Relaxed crystal structures

LaWB4 (Pbam), relaxed in r2SCAN:
{"group": "Pbam", "cell": {"a": 6.187, "b": 11.987, "c": 3.75}, "sites": [["La", "4g", 0.1238, 0.1507, 0], ["W", "4g", 0.1256, 0.4182, 0], ["B", "4h", 0.276, 0.3182, 0.5], ["B", "4h", 0.3582, 0.4674, 0.5], ["B", "4h", 0.3891, 0.0452, 0.5], ["B", "4h", 0.4762, 0.1878, 0.5]]}

LaMoB4 (Pbam), relaxed in r2SCAN:
{"group": "Pbam", "cell": {"a": 6.174, "b": 11.961, "c": 3.769}, "sites": [["La", "4g", 0.1239, 0.1508, 0], ["Mo", "4g", 0.1244, 0.4191, 0], ["B", "4h", 0.2759, 0.3185, 0.5], ["B", "4h", 0.3587, 0.4674, 0.5], ["B", "4h", 0.3889, 0.0454, 0.5], ["B", "4h", 0.4765, 0.1881, 0.5]]}

La2BeGeO6 (Fm-3m), relaxed in r2SCAN:
{"group": "Fm-3m", "cell": {"a": 7.528}, "sites": [["La", "8c", 0.25, 0.25, 0.25], ["Ge", "4a", 0, 0, 0], ["Be", "4b", 0.5, 0.5, 0.5], ["O", "24e", 0.2507, 0, 0]]}

LaReBeB3 (Pbam), relaxed in r2SCAN:
{"group": "Pbam", "cell": {"a": 6.332, "b": 12.542, "c": 3.632}, "sites": [["La", "4g", 0.1301, 0.1518, 0], ["Re", "4g", 0.1242, 0.4228, 0], ["Be", "4h", 0.2786, 0.318, 0.5], ["B", "4h", 0.36, 0.4726, 0.5], ["B", "4h", 0.3873, 0.0452, 0.5], ["B", "4h", 0.474, 0.1786, 0.5]]}

LaCrB4 (Pbam), relaxed in r2SCAN:
{"group": "Pbam", "cell": {"a": 6.135, "b": 11.88, "c": 3.624}, "sites": [["La", "4g", 0.121, 0.152, 0], ["Cr", "4g", 0.1234, 0.4184, 0], ["B", "4h", 0.2726, 0.3196, 0.5], ["B", "4h", 0.3542, 0.4669, 0.5], ["B", "4h", 0.3898, 0.0445, 0.5], ["B", "4h", 0.4762, 0.1854, 0.5]]}

LaRhO3 (Pnma), relaxed in PBEsol:
{"group": "Pnma", "cell": {"a": 5.77, "b": 7.831, "c": 5.426}, "sites": [["La", "4c", 0.069, 0.25, 0.9802], ["Rh", "4b", 0, 0, 0.5], ["O", "4c", 0.4754, 0.25, 0.0996], ["O", "8d", 0.301, 0.0497, 0.6905]]}

La2AlIrO6 (P21/c), relaxed in PBEsol:
{"group": "P2_1/n", "cell": {"a": 5.504, "b": 5.46, "c": 7.743, "beta": 90.39}, "sites": [["La", "4e", 0.4942, 0.0346, 0.2499], ["Al", "2a", 0, 0, 0], ["Ir", "2d", 0, 0, 0.5], ["O", "4e", 0.9259, 0.9908, 0.2394], ["O", "4e", 0.2039, 0.2769, 0.0405], ["O", "4e", 0.2731, 0.7931, 0.0404]]}

La2Pt2O7 (Fd-3m), relaxed in PBEsol:
{"group": "Fd-3m", "origin": 2, "cell": {"a": 10.48}, "sites": [["La", "16d", 0.5, 0.5, 0.5], ["Pt", "16c", 0, 0, 0], ["O", "48f", 0.3321, 0.125, 0.125], ["O", "8b", 0.375, 0.375, 0.375]]}
